Relaxed crystal structures

BaAlSn3 (P-6m2), relaxed in r2SCAN:
{"group": "P-6m2", "cell": {"a": 6.432, "c": 4.233}, "sites": [["Ba", "1a", 0, 0, 0], ["Al", "1c", "1/3", "2/3", 0], ["Sn", "3k", 0.5078, 0.4922, 0.5]]}

BaAlSn3 (Pnma), relaxed in r2SCAN:
{"group": "Pnma", "cell": {"a": 10.029, "b": 5.078, "c": 11.973}, "sites": [["Ba", "4c", 0.2505, 0.25, 0.3154], ["Sn", "4c", 0.0807, 0.25, 0.6318], ["Al", "4c", 0.0755, 0.25, 0.0425], ["Sn", "4c", 0.4283, 0.25, 0.6515], ["Sn", "4c", 0.349, 0.25, 0.0236]]}

BaAlSn3 (I4mm), relaxed in r2SCAN:
{"group": "I4mm", "cell": {"a": 5.336, "c": 10.454}, "sites": [["Ba", "2a", 0, 0, 0.01], ["Al", "2a", 0, 0, 0.6562], ["Sn", "2a", 0, 0, 0.392], ["Sn", "4b", 0, 0.5, 0.2591]]}

BaIn2AlSn (I4mm), relaxed in r2SCAN:
{"group": "I4mm", "cell": {"a": 5.095, "c": 11.189}, "sites": [["Ba", "2a", 0, 0, 0.01], ["Al", "2a", 0, 0, 0.6473], ["Sn", "2a", 0, 0, 0.4035], ["In", "4b", 0, 0.5, 0.2582]]}

BaAlSn3 (R-3m), relaxed in r2SCAN:
{"group": "R-3m", "cell": {"a": 4.629, "c": 53.319}, "sites": [["Ba", "6c", 0, 0, 0.0761], ["Al", "6c", 0, 0, 0.6861], ["Sn", "6c", 0, 0, 0.367], ["Sn", "6c", 0, 0, 0.7866], ["Sn", "6c", 0, 0, 0.4733]]}

BaAlSn3 (P-3), relaxed in r2SCAN:
{"group": "P-3", "cell": {"a": 4.787, "c": 49.769}, "sites": [["Al", "6g", 0.3313, 0.0182, 0.0237], ["Sn", "2d", "1/3", "2/3", 0.0665], ["Ba", "2c", 0, 0, 0.1102], ["Sn", "2d", "2/3", "1/3", 0.1536], ["Sn", "2d", "1/3", "2/3", 0.1761], ["Ba", "2c", 0, 0, 0.2205], ["Sn", "2d", "2/3", "1/3", 0.2644], ["Sn", "2d", "1/3", "2/3", 0.2873], ["Ba", "2c", 0, 0, 0.3315], ["Sn", "2d", "2/3", "1/3", 0.376], ["Sn", "2d", "1/3", "2/3", 0.3968], ["Sn", "2d", "1/3", "2/3", 0.4541], ["Sn", "2c", 0, 0, 0.4713]]}

BaAlSn3 (C2/m), relaxed in r2SCAN:
{"group": "C2/m", "cell": {"a": 12.315, "b": 4.612, "c": 12.479, "beta": 118.11}, "sites": [["Ba", "4i", 0.4453, 0, 0.317], ["Al", "4i", 0.6714, 0, 0.2218], ["Sn", "4i", 0.0428, 0, 0.1292], ["Sn", "4i", 0.7859, 0, 0.0759], ["Sn", "4i", 0.8085, 0, 0.4734]]}

BaAlSn3 (P3), relaxed in r2SCAN:
{"group": "P3", "cell": {"a": 4.731, "c": 124.712}, "sites": [["Al", "3d", 0.321, -0.0124, 0], ["Al", "3d", 0.6664, 0.0009, 0.0191], ["Al", "1a", 0, 0, 0.0381], ["Al", "1b", "1/3", "2/3", 0.0381], ["Al", "1c", "2/3", "1/3", 0.038], ["Al", "3d", 0.3325, 0.0005, 0.057], ["Al", "3d", 0.6699, 0.0034, 0.076], ["Sn", "1b", "1/3", "2/3", 0.097], ["Ba", "1a", 0, 0, 0.1243], ["Ba", "1a", 0, 0, 0.1691], ["Ba", "1a", 0, 0, 0.214], ["Ba", "1a", 0, 0, 0.2588], ["Ba", "1a", 0, 0, 0.3037], ["Ba", "1a", 0, 0, 0.3485], ["Ba", "1a", 0, 0, 0.3934], ["Ba", "1a", 0, 0, 0.4382], ["Ba", "1a", 0, 0, 0.4831], ["Ba", "1a", 0, 0, 0.528], ["Ba", "1a", 0, 0, 0.5728], ["Ba", "1a", 0, 0, 0.6177], ["Ba", "1a", 0, 0, 0.6625], ["Ba", "1a", 0, 0, 0.7074], ["Ba", "1a", 0, 0, 0.7523], ["Sn", "1b", "1/3", "2/3", 0.1421], ["Sn", "1b", "1/3", "2/3", 0.1869], ["Sn", "1b", "1/3", "2/3", 0.2318], ["Sn", "1b", "1/3", "2/3", 0.2766], ["Sn", "1b", "1/3", "2/3", 0.3215], ["Sn", "1b", "1/3", "2/3", 0.3663], ["Sn", "1b", "1/3", "2/3", 0.4112], ["Sn", "1b", "1/3", "2/3", 0.4561], ["Sn", "1b", "1/3", "2/3", 0.5009], ["Sn", "1b", "1/3", "2/3", 0.5458], ["Sn", "1b", "1/3", "2/3", 0.5906], ["Sn", "1b", "1/3", "2/3", 0.6355], ["Sn", "1b", "1/3", "2/3", 0.6803], ["Sn", "1b", "1/3", "2/3", 0.7252], ["Sn", "1b", "1/3", "2/3", 0.7703], ["Sn", "1c", "2/3", "1/3", 0.106], ["Sn", "1c", "2/3", "1/3", 0.1513], ["Sn", "1c", "2/3", "1/3", 0.1962], ["Sn", "1c", "2/3", "1/3", 0.241], ["Sn", "1c", "2/3", "1/3", 0.2859], ["Sn", "1c", "2/3", "1/3", 0.3307], ["Sn", "1c", "2/3", "1/3", 0.3756], ["Sn", "1c", "2/3", "1/3", 0.4204], ["Sn", "1c", "2/3", "1/3", 0.4653], ["Sn", "1c", "2/3", "1/3", 0.5102], ["Sn", "1c", "2/3", "1/3", 0.555], ["Sn", "1c", "2/3", "1/3", 0.5999], ["Sn", "1c", "2/3", "1/3", 0.6447], ["Sn", "1c", "2/3", "1/3", 0.6896], ["Sn", "1c", "2/3", "1/3", 0.7344], ["Sn", "1c", "2/3", "1/3", 0.7788], ["Sn", "1c", "2/3", "1/3", 0.8016], ["Sn", "1a", 0, 0, 0.8087], ["Sn", "1a", 0, 0, 0.8316], ["Sn", "1b", "1/3", "2/3", 0.8388], ["Sn", "1b", "1/3", "2/3", 0.8617], ["Sn", "1c", "2/3", "1/3", 0.8689], ["Sn", "1c", "2/3", "1/3", 0.8918], ["Sn", "1a", 0, 0, 0.899], ["Sn", "1a", 0, 0, 0.9218], ["Sn", "1b", "1/3", "2/3", 0.9291], ["Sn", "1b", "1/3", "2/3", 0.952], ["Sn", "1c", "2/3", "1/3", 0.9592], ["Sn", "1c", "2/3", "1/3", 0.9822]]}

BaAlSn3 (Cm), relaxed in r2SCAN:
{"group": "Cm", "cell": {"a": 12.325, "b": 4.634, "c": 12.447, "beta": 118.9}, "sites": [["Ba", "2a", 0.445, 0, 0.315], ["Ba", "2a", 0.5614, 0, 0.6999], ["Al", "2a", 0.6799, 0, 0.2256], ["Sn", "2a", 0.3221, 0, 0.7857], ["Sn", "2a", 0.0471, 0, 0.1403], ["Sn", "2a", 0.9781, 0, 0.8843], ["Sn", "2a", 0.7836, 0, 0.0705], ["Al", "2a", 0.224, 0, 0.9439], ["Sn", "2a", 0.8236, 0, 0.4799], ["Sn", "2a", 0.1955, 0, 0.5163]]}

BaAlSn3 (C2/m), relaxed in r2SCAN:
{"group": "C2/m", "cell": {"a": 12.306, "b": 4.682, "c": 12.456, "beta": 119.5}, "sites": [["Ba", "4i", 0.4403, 0, 0.3007], ["Sn", "4i", 0.6837, 0, 0.2171], ["Sn", "4i", 0.0258, 0, 0.1256], ["Al", "4i", 0.7735, 0, 0.0521], ["Sn", "4i", 0.8164, 0, 0.4867]]}

BaAlSn3 (P2/m), relaxed in r2SCAN:
{"group": "P2/m", "cell": {"a": 12.316, "b": 4.645, "c": 12.44, "beta": 118.83}, "sites": [["Ba", "2m", 0.438, 0, 0.3098], ["Ba", "2n", 0.9456, 0.5, 0.3047], ["Sn", "2m", 0.6855, 0, 0.2205], ["Al", "2n", 0.1733, 0.5, 0.2187], ["Sn", "2m", 0.0389, 0, 0.1312], ["Sn", "2n", 0.5319, 0.5, 0.126], ["Al", "2m", 0.7895, 0, 0.0633], ["Sn", "2n", 0.2734, 0.5, 0.0631], ["Sn", "2m", 0.8106, 0, 0.4886], ["Sn", "2n", 0.3158, 0.5, 0.474]]}

BaAlSn3 (C2/m), relaxed in r2SCAN:
{"group": "C2/m", "cell": {"a": 12.292, "b": 4.646, "c": 24.981, "beta": 118.97}, "sites": [["Ba", "4i", 0.4351, 0, 0.4038], ["Ba", "4i", 0.5561, 0, 0.0981], ["Sn", "4i", 0.6677, 0, 0.3575], ["Sn", "4i", 0.3167, 0, 0.1409], ["Al", "4i", 0.0385, 0, 0.3129], ["Sn", "4i", 0.9719, 0, 0.1914], ["Sn", "4i", 0.7903, 0, 0.2815], ["Al", "4i", 0.2159, 0, 0.2191], ["Sn", "4i", 0.8152, 0, 0.492], ["Sn", "4i", 0.1836, 0, 0.0071]]}
